Relaxed structures from a DFT study of one V atom on free-standing monolayer 1H-MoS2 with two neighbouring empty S columns

They can include metastable forms and reference structures, such as a clean host or a free molecule. Learned potentials proposed many of the starting structures, and made any amorphous part.

A slab (Mo27S50V, net moment 1 μB), relaxed in r2SCAN+rVV10:
78
Lattice="14.2758 8.2421 0 -14.2758 8.2421 0 0 0 17" pbc="T T F"
S 11.97 6.93 6.742
S 10.375 9.632 6.828
S -2.353 4.034 6.865
S 0.736 3.963 6.913
S 3.913 4.043 6.915
S -5.555 4.122 6.863
S 7.126 4.116 6.891
S -10.395 6.848 6.853
S -0.798 6.834 6.894
S 2.352 6.811 6.901
S 5.53 6.84 6.894
S -7.159 6.875 6.873
S -3.959 6.867 6.877
S 8.738 6.879 6.864
S -12.104 9.47 6.886
S -8.792 9.616 6.897
S -5.555 9.629 6.888
S -2.356 9.649 6.887
S 0.783 9.622 6.89
S 3.936 9.608 6.886
S 7.137 9.604 6.868
S -3.924 12.397 6.875
S 2.328 12.446 6.878
S 5.54 12.35 6.87
S -0.7 12.488 6.874
Mo 13.421 8.109 8.175
Mo -2.3 2.178 8.382
Mo -7.148 5.032 8.421
Mo -3.962 5.012 8.419
Mo -0.809 4.965 8.439
Mo 8.748 5.054 8.425
Mo -12.014 7.637 8.409
Mo -8.767 7.778 8.425
Mo -5.557 7.783 8.43
Mo -2.375 7.789 8.436
Mo 0.778 7.767 8.445
Mo 3.941 7.763 8.443
Mo 7.146 7.776 8.427
Mo 10.375 7.824 8.376
Mo -7.161 10.526 8.442
Mo 5.546 10.52 8.427
Mo 8.742 10.531 8.411
Mo -3.948 10.564 8.433
Mo -0.769 10.593 8.436
Mo 2.354 10.56 8.435
Mo 3.948 13.283 8.425
Mo -2.299 13.37 8.391
Mo 0.847 13.492 8.422
Mo 0.646 2.112 8.462
Mo 2.335 4.958 8.458
Mo 5.525 5.002 8.45
Mo -10.405 10.448 8.462
S 12.167 7.069 9.9
S -2.369 4.003 9.957
S 0.721 3.976 10.001
S -5.551 4.114 9.968
S 3.921 4.052 10
S -0.808 6.833 9.987
S 2.353 6.823 9.998
S -10.391 6.858 9.972
S -7.161 6.867 9.977
S -3.963 6.853 9.98
S 5.546 6.854 9.988
S 8.786 6.897 9.957
S -8.769 9.59 9.989
S -5.547 9.625 9.982
S 0.782 9.631 9.988
S 3.943 9.62 9.985
S 7.154 9.612 9.974
S 10.398 9.622 9.955
S -2.359 9.652 9.984
S -7.127 12.365 9.988
S -3.898 12.43 9.96
S 5.544 12.355 9.977
S -0.712 12.523 9.965
S 2.326 12.453 9.974
S -12.145 9.413 10.079
V 0.288 15.979 10.258

A slab (Mo27S50V, net moment 1 μB), relaxed in r2SCAN+rVV10:
78
Lattice="14.2758 8.2421 0 -14.2758 8.2421 0 0 0 17" pbc="T T F"
S -2.357 4.179 6.873
S -3.993 6.91 6.946
S 12.068 6.978 6.904
S 10.353 9.626 6.931
S -0.715 12.448 6.942
S 2.338 12.435 6.949
S 0.716 3.999 6.989
S -5.578 4.125 6.961
S 3.909 4.065 7
S 7.129 4.141 6.991
S 2.365 6.828 6.984
S -10.449 6.888 6.993
S -7.197 6.891 6.976
S -0.797 6.882 6.957
S 5.554 6.862 6.997
S 8.787 6.909 6.995
S -12.135 9.45 7.003
S -8.806 9.618 6.997
S 0.796 9.622 6.961
S 3.958 9.616 6.981
S 7.148 9.622 6.987
S -5.58 9.652 6.973
S -2.378 9.659 6.952
S -3.926 12.417 6.965
S 5.519 12.372 6.984
Mo -2.356 2.349 8.427
Mo -0.502 15.885 8.371
Mo 3.851 2.231 8.548
Mo -0.821 5.028 8.501
Mo 2.325 4.98 8.536
Mo 5.523 5.021 8.544
Mo -7.163 5.051 8.525
Mo -3.977 5.061 8.479
Mo 8.759 5.071 8.529
Mo -8.796 7.794 8.542
Mo -5.581 7.809 8.516
Mo -2.391 7.815 8.502
Mo 0.783 7.785 8.519
Mo 3.951 7.776 8.538
Mo 7.166 7.794 8.543
Mo 10.43 7.84 8.52
Mo -7.176 10.546 8.535
Mo 5.546 10.537 8.538
Mo 8.755 10.543 8.524
Mo -3.958 10.574 8.514
Mo -0.775 10.571 8.506
Mo 2.359 10.555 8.518
Mo 3.912 13.301 8.533
Mo -2.283 13.353 8.484
Mo 0.817 13.426 8.487
Mo 0.602 2.164 8.568
Mo -12.079 7.658 8.554
S -2.389 4.1 10.032
S -0.717 12.462 10.046
V -1.183 0.967 10.06
S 2.146 1.238 10.127
S 0.694 4.017 10.087
S -5.547 4.144 10.057
S 3.904 4.075 10.086
S 7.144 4.14 10.083
S 2.349 6.838 10.081
S -10.436 6.874 10.104
S -7.175 6.887 10.078
S -3.979 6.886 10.052
S -0.815 6.875 10.058
S 5.552 6.866 10.09
S 8.811 6.908 10.073
S -8.795 9.621 10.086
S -5.561 9.645 10.069
S 0.785 9.629 10.067
S 3.942 9.626 10.083
S 7.163 9.631 10.088
S 10.471 9.64 10.094
S -2.37 9.655 10.061
S -3.893 12.424 10.053
S 2.303 12.439 10.068
S 5.525 12.379 10.082
S -2.082 15.234 10.059

A slab (Mo27S50V, net moment 1 μB), relaxed in r2SCAN+rVV10:
78
Lattice="14.2758 8.2421 0 -14.2758 8.2421 0 0 0 17" pbc="T T F"
S -2.336 4.064 6.95
S 12.079 6.977 6.904
S 3.99 9.585 6.946
S 10.425 9.655 6.942
S -0.761 12.41 6.931
S 2.442 12.368 6.873
S 2.118 1.265 7.003
S 0.742 4.006 6.993
S -5.543 4.135 6.962
S 3.928 4.064 6.997
S 2.371 6.821 6.977
S 5.571 6.84 6.973
S -10.452 6.877 6.989
S -7.178 6.891 6.984
S -3.967 6.876 6.982
S -0.8 6.85 6.984
S 8.792 6.89 6.965
S -8.799 9.61 7
S -5.554 9.635 6.997
S -2.367 9.636 6.988
S 0.785 9.605 6.961
S 7.178 9.61 6.952
S -7.123 12.36 6.991
S -3.897 12.412 6.995
S 5.563 12.368 6.957
Mo 13.508 8.121 8.371
Mo 0.858 13.284 8.427
Mo 3.86 2.234 8.548
Mo -2.239 2.251 8.487
Mo -7.14 5.042 8.519
Mo -3.953 5.022 8.518
Mo -0.799 4.994 8.533
Mo 2.354 4.985 8.542
Mo 5.547 5.011 8.535
Mo 8.773 5.065 8.529
Mo -8.798 7.78 8.536
Mo -5.565 7.791 8.538
Mo -2.376 7.791 8.538
Mo 0.795 7.77 8.525
Mo 3.974 7.761 8.516
Mo 7.18 7.784 8.514
Mo 10.425 7.846 8.484
Mo -7.164 10.529 8.544
Mo 2.396 10.525 8.479
Mo 5.574 10.521 8.503
Mo 8.769 10.543 8.506
Mo -3.941 10.566 8.543
Mo -0.766 10.567 8.524
Mo 3.946 13.274 8.501
Mo -2.269 13.369 8.52
Mo 0.594 2.209 8.554
Mo -12.099 7.696 8.568
S 10.436 9.647 10.047
S 2.358 12.38 10.032
S 2.147 1.254 10.127
S -2.35 4.032 10.068
S 0.736 4.024 10.104
S -5.543 4.122 10.067
S 3.937 4.072 10.086
S -10.448 6.85 10.087
S 2.379 6.842 10.078
S -7.178 6.872 10.081
S -3.966 6.858 10.083
S -0.791 6.852 10.083
S 5.575 6.861 10.07
S 8.815 6.916 10.053
S 12.154 7.079 10.06
S -8.793 9.6 10.086
S -5.552 9.632 10.09
S -2.352 9.644 10.088
S 0.818 9.623 10.057
S 3.976 9.61 10.053
S 7.178 9.619 10.061
S -7.117 12.374 10.083
S -3.886 12.434 10.073
S 5.548 12.355 10.058
S -0.69 12.505 10.094
V 0.249 14.991 10.06

A slab (Mo27S50V, net moment 3 μB), relaxed in r2SCAN+rVV10:
78
Lattice="14.2758 8.2421 0 -14.2758 8.2421 0 0 0 17" pbc="T T F"
S -2.339 4.072 6.95
S 12.076 6.986 6.904
S 3.986 9.594 6.946
S 10.422 9.664 6.942
S -0.765 12.418 6.931
S 2.439 12.377 6.873
S 2.114 1.273 7.003
S 0.739 4.015 6.993
S -5.546 4.143 6.962
S 3.925 4.072 6.997
S 7.15 4.127 6.991
S 2.368 6.83 6.977
S 5.568 6.849 6.973
S -10.456 6.886 6.99
S -7.181 6.899 6.984
S -3.971 6.885 6.981
S -0.803 6.859 6.984
S 8.789 6.899 6.965
S -8.802 9.619 7
S -5.557 9.644 6.997
S -2.371 9.645 6.987
S 0.782 9.614 6.961
S 7.175 9.619 6.952
S -3.9 12.42 6.995
S 5.56 12.377 6.957
Mo 13.505 8.128 8.371
Mo 0.855 13.293 8.427
Mo 3.856 2.243 8.548
Mo -2.241 2.259 8.487
Mo -3.956 5.03 8.518
Mo -0.802 5.003 8.533
Mo 2.351 4.994 8.542
Mo 5.543 5.02 8.535
Mo -7.143 5.051 8.519
Mo 8.77 5.073 8.529
Mo -8.802 7.789 8.536
Mo -5.568 7.799 8.538
Mo -2.379 7.8 8.538
Mo 0.792 7.779 8.525
Mo 3.971 7.77 8.516
Mo 7.177 7.793 8.514
Mo 10.421 7.854 8.484
Mo -7.167 10.538 8.544
Mo 2.393 10.534 8.479
Mo 5.571 10.53 8.503
Mo -3.944 10.574 8.543
Mo -0.77 10.576 8.524
Mo 8.766 10.551 8.506
Mo 3.943 13.283 8.502
Mo -2.272 13.378 8.52
Mo 0.591 2.219 8.554
Mo -12.103 7.705 8.568
S 10.433 9.655 10.047
S 2.355 12.389 10.032
S 2.144 1.263 10.127
S -2.353 4.04 10.069
S 0.733 4.033 10.104
S -5.545 4.13 10.067
S 3.934 4.081 10.086
S 7.156 4.14 10.083
S -10.452 6.859 10.087
S -7.181 6.881 10.081
S -3.97 6.866 10.083
S -0.794 6.861 10.082
S 2.376 6.851 10.078
S 5.571 6.869 10.069
S 8.812 6.924 10.053
S 12.151 7.087 10.06
S -8.796 9.609 10.086
S -5.555 9.64 10.089
S 0.814 9.632 10.057
S 3.973 9.619 10.053
S 7.175 9.628 10.061
S -2.355 9.653 10.088
S -3.89 12.442 10.073
S 5.545 12.364 10.058
S -0.694 12.514 10.094
V 0.245 15 10.06

A slab (Mo27S50V, net moment 3 μB), relaxed in r2SCAN+rVV10:
78
Lattice="14.2758 8.2421 0 -14.2758 8.2421 0 0 0 17" pbc="T T F"
S 0.721 4.01 6.833
S -5.55 4.125 6.841
S 3.961 4.079 6.813
S -2.325 4.178 6.763
S 7.174 4.152 6.841
S 2.396 6.827 6.845
S -10.454 6.858 6.823
S -7.181 6.891 6.832
S -3.967 6.906 6.816
S -0.772 6.882 6.83
S -8.772 9.635 6.804
S 0.825 9.62 6.836
S 10.395 9.637 6.837
S -5.544 9.655 6.823
S -2.345 9.657 6.821
S -3.879 12.427 6.836
S -0.681 12.442 6.819
S 2.382 12.414 6.821
S -2.145 15.242 6.827
S 5.596 6.876 6.853
S 8.831 6.922 6.868
S 3.993 9.615 6.85
S 7.188 9.636 6.867
S 5.546 12.37 6.856
S 2.109 1.218 6.977
Mo 3.904 2.257 8.329
Mo -2.325 2.364 8.343
Mo 0.514 2.23 8.437
Mo -0.789 5.037 8.382
Mo 2.365 4.96 8.379
Mo 5.561 5.029 8.391
Mo -7.145 5.058 8.392
Mo -3.957 5.066 8.361
Mo -12.109 7.583 8.401
Mo -8.801 7.816 8.37
Mo -5.563 7.816 8.373
Mo -2.366 7.816 8.374
Mo 0.812 7.779 8.386
Mo 3.987 7.771 8.4
Mo 7.2 7.799 8.412
Mo 10.444 7.844 8.425
Mo -7.146 10.549 8.378
Mo 2.396 10.541 8.392
Mo 5.575 10.538 8.415
Mo -3.931 10.573 8.376
Mo -0.748 10.563 8.384
Mo 8.782 10.556 8.417
Mo -5.482 13.317 8.392
Mo -2.246 13.349 8.374
Mo 3.947 13.3 8.409
Mo 0.861 13.385 8.368
Mo -0.498 15.885 8.395
S 3.938 4.046 9.908
S -2.364 4.126 9.926
S -5.533 4.165 9.938
S 2.388 6.815 9.933
S -10.442 6.929 9.947
S -7.18 6.916 9.921
S -3.966 6.899 9.922
S -0.785 6.883 9.933
S 5.583 6.859 9.949
S -8.803 9.635 9.9
S -5.545 9.649 9.923
S 0.817 9.617 9.939
S -2.351 9.652 9.931
S -7.103 12.379 9.931
S -3.871 12.412 9.922
S -0.687 12.439 9.932
S 2.35 12.42 9.943
V -1.313 0.889 10.026
S 0.757 4.005 9.955
S 8.82 6.899 9.953
S 3.975 9.613 9.956
S 7.185 9.632 9.967
S 10.476 9.643 10.016
S 5.554 12.386 9.96
S -2.157 15.188 10.011
S 0.944 0.548 10.237

A slab (Mo27S50V, net moment 3 μB), relaxed in r2SCAN+rVV10:
78
Lattice="14.2758 8.2421 0 -14.2758 8.2421 0 0 0 17" pbc="T T F"
S 0.75 4.154 6.837
S -11.99 9.482 6.831
S -2.318 4.09 6.947
S 3.97 4.115 6.888
S 7.162 4.161 6.939
S 8.749 6.913 6.948
S 11.993 6.964 6.91
S -8.723 9.646 6.884
S 10.399 9.649 6.925
S -5.527 4.155 6.972
S -10.392 6.86 6.978
S -7.117 6.889 6.957
S -3.918 6.888 6.973
S -0.769 6.899 6.986
S 2.387 6.889 6.977
S 5.552 6.906 6.965
S -5.508 9.653 6.956
S -2.321 9.679 6.998
S 0.824 9.678 7.021
S 3.962 9.676 7.019
S 7.154 9.663 6.981
S -3.897 12.426 6.974
S 5.533 12.409 7.023
S -0.681 12.518 7.038
S 2.35 12.498 7.07
Mo 0.673 2.215 8.227
Mo 3.906 2.258 8.381
Mo 13.58 7.884 8.421
Mo -2.237 2.238 8.48
Mo -3.92 5.037 8.519
Mo -0.762 5.006 8.498
Mo 2.376 4.972 8.459
Mo 5.549 5.039 8.487
Mo -7.117 5.074 8.536
Mo 8.755 5.081 8.501
Mo -11.886 7.846 8.525
Mo -8.736 7.83 8.477
Mo -5.524 7.815 8.512
Mo -2.345 7.816 8.539
Mo 0.812 7.802 8.546
Mo 3.97 7.801 8.54
Mo 7.16 7.813 8.515
Mo 10.366 7.854 8.479
Mo -7.136 10.563 8.479
Mo -3.932 10.587 8.526
Mo 8.78 10.565 8.513
Mo -2.308 13.38 8.529
Mo -0.75 10.611 8.571
Mo 2.386 10.599 8.593
Mo 5.572 10.57 8.562
Mo 3.96 13.35 8.603
Mo 0.828 13.469 8.639
S 0.791 3.823 9.972
S 3.923 4.03 9.99
S 7.147 4.145 10.04
S 8.775 6.916 10.045
S 12.025 7.065 10.022
S -8.8 9.663 9.986
V -0.366 1.261 10.109
S -2.295 4.034 10.062
S -5.509 4.145 10.074
S -0.765 6.843 10.077
S 2.387 6.8 10.059
S -7.136 6.933 10.056
S -3.938 6.88 10.075
S 5.567 6.863 10.065
S -10.315 7.029 10.1
S 0.808 9.642 10.12
S 3.984 9.634 10.114
S 7.193 9.64 10.081
S -5.55 9.66 10.054
S -2.357 9.665 10.095
S 10.438 9.65 10.051
S -3.925 12.441 10.067
S 5.585 12.411 10.12
S -0.752 12.474 10.129
S 2.366 12.457 10.169
S 0.803 15.456 10.166

A slab (Mo27S50V, net moment 3 μB), relaxed in r2SCAN+rVV10:
78
Lattice="14.2758 8.2421 0 -14.2758 8.2421 0 0 0 17" pbc="T T F"
S -12.009 9.517 6.761
S 0.761 4.128 6.904
S 3.96 4.129 6.945
S -10.305 6.861 6.936
S -8.702 9.64 6.928
S -2.329 4.043 7.031
S -5.52 4.153 7.03
S 7.18 4.169 7.005
S -7.081 6.889 6.992
S -3.904 6.887 7.046
S 2.373 6.895 7.033
S 5.554 6.903 7.022
S 8.775 6.916 7.03
S 10.396 9.649 7.008
S -5.488 9.669 7.03
S 7.148 9.656 7.033
S 5.543 12.4 7.046
S -0.776 6.856 7.073
S 12.124 7.035 7.085
S -2.319 9.679 7.092
S 0.8 9.675 7.097
S 3.945 9.676 7.066
S -3.856 12.459 7.086
S -0.7 12.532 7.146
S 2.315 12.507 7.117
Mo 0.648 2.116 8.247
Mo 3.871 2.235 8.413
Mo -11.974 7.799 8.395
Mo 2.377 4.981 8.515
Mo 5.546 5.032 8.54
Mo -8.708 7.83 8.494
Mo -7.139 10.568 8.533
Mo -2.288 2.192 8.565
Mo -0.758 4.943 8.575
Mo -3.925 5.033 8.59
Mo -7.119 5.077 8.575
Mo 8.761 5.09 8.587
Mo -5.516 7.816 8.573
Mo -2.342 7.802 8.624
Mo 0.807 7.79 8.618
Mo 3.963 7.801 8.591
Mo 7.156 7.815 8.578
Mo 10.374 7.852 8.586
Mo -3.924 10.596 8.618
Mo 2.377 10.605 8.645
Mo 5.56 10.572 8.602
Mo 8.754 10.566 8.579
Mo 3.959 13.36 8.596
Mo 13.433 8.094 8.701
Mo -0.755 10.614 8.665
Mo -2.287 13.414 8.673
Mo 0.82 13.481 8.721
S 0.861 3.742 10.013
S 3.915 4.008 10.043
S -10.372 7.06 10.029
S -8.82 9.645 10.027
V 1.777 1.266 10.111
S -2.315 4.008 10.126
S 7.135 4.14 10.103
S -5.533 4.152 10.133
S -0.759 6.801 10.149
S 2.389 6.801 10.121
S -7.144 6.931 10.098
S -3.945 6.875 10.149
S 5.556 6.857 10.118
S 8.753 6.923 10.132
S 7.164 9.646 10.139
S -5.562 9.661 10.122
S 10.39 9.665 10.134
S 5.562 12.429 10.143
S 11.958 7.087 10.237
S 0.814 9.637 10.192
S 3.978 9.64 10.162
S -2.356 9.655 10.184
S -3.93 12.446 10.171
S -0.738 12.483 10.239
S 2.385 12.473 10.205
S 0.795 15.542 10.224

A slab (Mo27S50V, net moment 3 μB), relaxed in r2SCAN+rVV10:
78
Lattice="14.2758 8.2421 0 -14.2758 8.2421 0 0 0 17" pbc="T T F"
S -11.974 9.525 6.755
S -8.654 9.57 6.793
S 0.776 4.018 6.918
S -5.523 4.124 6.936
S 3.972 4.182 6.852
S 7.179 4.154 6.901
S -3.908 6.848 6.936
S -10.37 6.865 6.876
S -7.095 6.855 6.896
S 5.565 6.887 6.936
S 8.766 6.897 6.925
S 12.108 7.05 6.94
S -5.477 9.635 6.906
S 7.143 9.634 6.938
S 10.366 9.611 6.905
S -3.856 12.439 6.947
S 5.534 12.379 6.945
S -2.333 4.001 6.951
S -0.772 6.803 6.971
S 2.375 6.852 6.951
S -2.318 9.637 6.952
S 0.805 9.625 6.971
S 3.949 9.639 6.958
S -0.699 12.484 6.965
S 2.319 12.461 6.968
Mo 0.748 2.046 8.34
Mo -10.285 10.539 8.285
Mo -11.951 7.846 8.401
Mo -8.724 7.79 8.4
Mo -7.116 10.535 8.415
Mo -2.34 2.126 8.487
Mo -0.78 4.921 8.504
Mo -7.126 5.049 8.476
Mo -3.932 5.007 8.497
Mo 2.391 4.988 8.477
Mo 5.571 5.027 8.462
Mo 8.774 5.068 8.471
Mo -5.515 7.791 8.461
Mo -2.344 7.776 8.505
Mo 0.806 7.761 8.516
Mo 3.965 7.782 8.502
Mo 7.161 7.796 8.488
Mo 10.359 7.812 8.486
Mo 5.55 10.548 8.501
Mo 8.739 10.54 8.487
Mo -3.91 10.572 8.483
Mo -0.755 10.58 8.516
Mo 2.372 10.574 8.518
Mo 3.94 13.337 8.492
Mo -2.259 13.393 8.507
Mo 0.818 13.463 8.505
Mo 13.341 8.23 8.559
S -8.778 9.617 9.919
S -2.345 3.988 10.05
S 3.95 4.024 10.018
S -5.542 4.13 10.038
S -0.778 6.8 10.049
S -7.143 6.903 9.994
S -3.946 6.86 10.041
S 5.571 6.853 10.033
S 8.76 6.883 10.037
S -10.379 6.999 9.978
S -5.537 9.64 10.001
S 7.152 9.629 10.047
S -7.101 12.35 9.995
S -3.887 12.429 10.027
S 5.543 12.405 10.039
S 2.336 12.483 10.044
V 2.274 2.117 10.077
S 0.834 3.929 10.065
S 2.39 6.823 10.051
S 12.025 7.053 10.1
S -2.348 9.64 10.051
S 0.803 9.623 10.066
S 3.963 9.632 10.059
S 10.356 9.615 10.056
S -0.701 12.489 10.053
S -13.434 8.581 10.245

A slab (Mo27S50V, net moment 3 μB), relaxed in r2SCAN+rVV10:
78
Lattice="14.2758 8.2421 0 -14.2758 8.2421 0 0 0 17" pbc="T T F"
S 2.262 1.321 6.756
S 0.775 4.117 6.838
S 3.987 4.203 6.822
S -8.682 9.555 6.792
S -2.332 4.018 6.949
S 7.177 4.159 6.891
S -7.156 6.845 6.916
S -3.948 6.836 6.925
S -0.784 6.85 6.924
S 2.407 6.895 6.914
S 5.613 6.907 6.933
S -5.522 9.608 6.89
S -2.349 9.618 6.911
S 0.825 9.631 6.934
S -3.914 12.393 6.904
S -0.736 12.425 6.904
S -2.115 15.216 6.945
S -5.537 4.113 6.959
S -10.487 6.916 6.965
S 8.843 6.928 6.953
S 7.183 9.649 6.964
S 10.455 9.63 6.959
S 3.983 9.659 6.952
S 5.503 12.405 6.978
S 2.321 12.462 6.964
Mo 0.716 2.212 8.299
Mo 3.98 2.318 8.263
Mo 2.399 5.032 8.43
Mo 5.578 5.038 8.448
Mo -8.774 7.798 8.434
Mo -7.139 10.537 8.406
Mo -2.23 2.222 8.501
Mo -7.146 5.049 8.502
Mo -3.937 5.011 8.499
Mo -0.771 4.991 8.464
Mo -5.553 7.778 8.458
Mo -2.367 7.779 8.473
Mo 0.812 7.779 8.475
Mo 3.995 7.8 8.486
Mo 7.207 7.806 8.5
Mo 10.472 7.833 8.508
Mo -12.053 8.008 8.497
Mo -3.943 10.542 8.454
Mo -0.769 10.542 8.473
Mo 8.786 10.537 8.518
Mo 2.377 10.568 8.504
Mo 5.565 10.561 8.518
Mo -5.495 13.3 8.462
Mo -2.32 13.306 8.47
Mo 3.89 13.35 8.529
Mo 0.699 13.42 8.488
Mo -0.487 15.701 8.566
S -8.81 9.638 9.918
S -2.316 4.036 10.029
S 0.837 4.016 10.006
S 3.929 4.047 9.996
S -0.779 6.842 10.019
S 2.401 6.849 10.015
S -7.174 6.906 10.012
S -3.961 6.867 10.027
S 5.595 6.861 10.024
S 8.833 6.889 10.032
S -10.454 7.029 10.025
S -5.566 9.629 9.988
S -2.366 9.625 10.02
S 0.801 9.615 10.034
S -7.108 12.356 9.985
S -3.925 12.372 10.013
S -0.755 12.408 10.044
V 2.269 2.154 10.053
S -5.536 4.131 10.056
S 3.971 9.635 10.057
S 7.18 9.631 10.062
S 10.458 9.631 10.061
S 5.52 12.413 10.062
S 2.289 12.466 10.052
S -2.142 15.109 10.099
S 0.64 0.568 10.244

A slab (Mo27S50V, net moment 5 μB), relaxed in r2SCAN+rVV10:
78
Lattice="14.2758 8.2421 0 -14.2758 8.2421 0 0 0 17" pbc="T T F"
S -8.664 9.605 6.836
S 0.784 0.487 6.9
S 0.759 3.965 6.94
S -5.535 4.132 6.894
S -2.345 4.16 6.868
S 7.174 4.179 6.909
S 2.419 6.787 6.938
S -7.113 6.886 6.887
S -3.936 6.896 6.874
S -0.749 6.875 6.89
S 5.604 6.858 6.929
S 8.839 6.93 6.921
S -10.382 7.049 6.895
S -5.498 9.648 6.872
S -2.329 9.636 6.874
S 0.855 9.621 6.899
S 3.992 9.625 6.907
S 7.19 9.643 6.906
S 10.489 9.654 6.914
S -3.918 12.401 6.886
S -0.763 12.395 6.853
S 5.521 12.421 6.909
S 2.328 12.498 6.905
S -2.144 15.148 6.902
S 3.963 4.043 6.958
Mo -7.126 5.062 8.442
Mo -3.964 5.078 8.444
Mo -5.514 7.814 8.433
Mo -2.346 7.808 8.437
Mo -0.746 10.531 8.44
Mo -7.064 10.571 8.436
Mo -3.913 10.557 8.434
Mo 2.406 10.582 8.448
Mo -2.318 13.288 8.45
Mo 0.644 13.366 8.449
Mo 3.92 13.402 8.443
Mo 0.205 2.224 8.481
Mo -2.229 2.449 8.471
Mo 2.381 4.953 8.519
Mo 5.59 5.027 8.491
Mo -0.792 5.053 8.457
Mo 8.793 5.078 8.454
Mo -8.684 7.831 8.452
Mo 0.839 7.777 8.455
Mo 4.002 7.775 8.471
Mo 7.207 7.815 8.465
Mo 10.48 7.835 8.459
Mo -11.638 8.32 8.479
Mo -10.159 10.418 8.468
Mo 5.573 10.564 8.451
Mo 8.797 10.554 8.451
Mo -0.399 15.574 8.481
S -5.537 4.14 9.996
S -2.368 4.177 10.045
S 2.409 6.842 10.02
S -7.098 6.887 9.996
S -3.941 6.905 9.998
S -0.77 6.902 10.002
S 5.61 6.885 10.022
S 8.843 6.925 9.995
S -10.355 7.013 10.007
S -8.619 9.626 10.038
S -5.492 9.644 9.993
S -2.335 9.636 9.996
S 0.846 9.633 9.994
S 3.989 9.647 10.005
S 7.191 9.657 10.005
S 10.48 9.655 10.007
S -7.065 12.393 10.008
S -3.913 12.383 10.003
S -0.766 12.384 10.038
S 5.523 12.427 9.98
S 2.329 12.5 9.988
S -2.179 15.138 10.014
S 3.941 4.031 10.125
S 0.701 4.075 10.124
V 2.203 2.287 10.163
S -13.445 8.603 10.164

A slab (Mo27S50V, net moment 3 μB), relaxed in r2SCAN+rVV10:
78
Lattice="14.2758 8.2421 0 -14.2758 8.2421 0 0 0 17" pbc="T T F"
S 0.819 0.593 6.909
S -5.554 4.174 6.95
S -2.392 4.216 6.9
S 4.075 4.191 6.904
S -10.413 6.939 6.92
S -3.95 6.938 6.937
S 5.645 6.934 6.94
S -8.648 9.636 6.899
S -2.303 9.631 6.941
S 3.997 9.628 6.941
S 10.354 9.643 6.907
S -5.473 9.666 6.937
S 7.171 9.662 6.936
S -3.851 12.407 6.947
S -0.687 12.404 6.929
S 2.374 12.42 6.939
S 5.544 12.403 6.95
S -2.131 15.179 6.918
S 0.816 3.822 6.996
S -0.74 6.838 6.95
S 2.434 6.815 6.958
S -7.155 6.925 6.964
S 8.867 6.929 6.967
S 0.851 9.593 6.951
S -7.03 12.417 6.953
Mo -0.275 2.13 8.5
V 2.052 2.086 8.499
Mo 4.226 2.448 8.5
Mo -2.517 2.474 8.5
Mo -0.776 5.005 8.5
Mo 2.464 4.965 8.5
Mo -7.144 5.081 8.5
Mo -3.977 5.129 8.5
Mo 5.66 5.122 8.5
Mo -12.061 7.538 8.5
Mo 0.848 7.748 8.5
Mo -8.771 7.849 8.5
Mo -5.527 7.848 8.5
Mo -2.33 7.8 8.5
Mo 4.023 7.795 8.5
Mo 7.23 7.845 8.5
Mo 10.488 7.855 8.5
Mo -0.72 10.535 8.5
Mo 2.416 10.539 8.5
Mo -7.037 10.571 8.5
Mo -3.876 10.565 8.5
Mo 5.573 10.56 8.5
Mo 8.734 10.573 8.5
Mo -5.434 13.327 8.5
Mo -2.249 13.325 8.5
Mo 0.817 13.338 8.5
Mo 3.947 13.332 8.5
Mo -0.437 15.677 8.5
S 0.816 3.822 10.004
S 2.433 6.815 10.043
S -7.156 6.925 10.035
S 8.867 6.93 10.034
S 0.851 9.593 10.05
S -7.03 12.417 10.048
S 0.819 0.593 10.09
S -5.554 4.174 10.05
S -2.392 4.216 10.101
S 4.075 4.19 10.096
S -0.74 6.838 10.051
S -10.413 6.939 10.079
S -3.95 6.937 10.064
S 5.645 6.934 10.061
S -8.649 9.636 10.101
S -2.303 9.631 10.06
S 3.997 9.629 10.06
S 10.354 9.643 10.094
S -5.473 9.666 10.064
S 7.171 9.662 10.064
S -3.85 12.407 10.053
S -0.687 12.405 10.071
S 2.374 12.42 10.061
S 5.544 12.404 10.05
S -2.131 15.179 10.082

A slab (Mo27S50V, net moment 3 μB), relaxed in r2SCAN+rVV10:
78
Lattice="14.2758 8.2421 0 -14.2758 8.2421 0 0 0 17" pbc="T T F"
S -13.399 8.613 6.801
V 2.259 2.249 6.942
S 0.83 4.057 6.907
S 3.966 4.115 6.902
S -2.33 4.07 6.975
S -5.522 4.165 6.984
S -0.772 6.83 7.009
S -10.424 6.902 6.992
S -7.149 6.917 7.007
S -3.935 6.902 6.99
S 2.402 6.858 6.991
S 5.608 6.885 6.974
S 8.805 6.911 6.975
S 12.076 7.039 6.979
S -8.742 9.634 7.007
S 0.821 9.625 6.997
S 4.003 9.614 6.978
S 7.185 9.646 6.971
S -5.503 9.665 7.004
S -2.316 9.665 6.997
S 10.385 9.672 6.962
S -7.063 12.376 6.998
S -3.84 12.447 7.01
S 2.446 12.381 6.952
S 5.592 12.38 6.977
S -0.651 12.509 7.002
Mo -2.343 2.247 8.542
Mo 2.414 5.003 8.529
Mo -7.116 5.065 8.538
Mo -3.928 5.056 8.534
Mo 5.599 5.055 8.527
Mo 8.805 5.089 8.537
Mo -12.226 7.316 8.531
Mo -5.524 7.821 8.548
Mo -2.343 7.806 8.547
Mo 0.819 7.773 8.543
Mo 4.009 7.779 8.533
Mo 7.199 7.814 8.525
Mo 10.397 7.86 8.527
Mo 13.368 8.325 8.545
Mo 2.424 10.518 8.541
Mo 5.593 10.542 8.534
Mo -3.891 10.59 8.55
Mo -0.726 10.594 8.547
Mo 8.761 10.571 8.533
Mo 4.003 13.282 8.536
Mo -2.237 13.426 8.545
Mo 1.037 13.373 8.54
Mo 0.581 2.177 8.631
Mo 4.066 2.408 8.584
Mo -0.765 4.95 8.552
Mo -8.77 7.829 8.552
Mo -7.102 10.552 8.565
S 0.82 3.997 10.135
S -2.338 4.058 10.105
S -5.519 4.16 10.087
S 3.998 4.179 10.127
S 7.196 4.163 10.086
S -0.77 6.828 10.087
S 2.406 6.847 10.083
S -10.444 6.907 10.082
S -7.147 6.904 10.084
S -3.933 6.89 10.099
S 5.615 6.882 10.08
S 8.801 6.92 10.081
S 12.06 7.065 10.109
S 0.826 9.624 10.092
S 4.011 9.609 10.094
S 7.186 9.639 10.09
S -5.491 9.66 10.103
S -2.313 9.664 10.101
S 10.382 9.657 10.114
S 2.449 12.383 10.13
S 5.591 12.377 10.096
S -3.847 12.458 10.081
S -0.65 12.515 10.086
S -13.432 8.637 10.199
S -8.72 9.599 10.152
